Relaxed crystal structures

AgCl (P63/mmc), relaxed in r2SCAN+rVV10:
{"group": "P6_3/mmc", "cell": {"a": 4.494, "c": 5.652}, "sites": [["Ag", "2c", "1/3", "2/3", 0.25], ["Cl", "2d", "1/3", "2/3", 0.75]]}

AgBr (P63mc), relaxed in r2SCAN+rVV10:
{"group": "P6_3mc", "cell": {"a": 4.423, "c": 7.022}, "sites": [["Ag", "2b", "1/3", "2/3", 0], ["Br", "2b", "1/3", "2/3", 0.3841]]}

CuCl (P63mc), relaxed in r2SCAN+rVV10:
{"group": "P6_3mc", "cell": {"a": 3.729, "c": 6.249}, "sites": [["Cu", "2b", "1/3", "2/3", 0], ["Cl", "2b", "1/3", "2/3", 0.3643]]}

AsN (P63mc), relaxed in r2SCAN+rVV10:
{"group": "P6_3mc", "cell": {"a": 2.932, "c": 9.072}, "sites": [["As", "2b", "1/3", "2/3", 0], ["N", "2b", "1/3", "2/3", 0.3956]]}
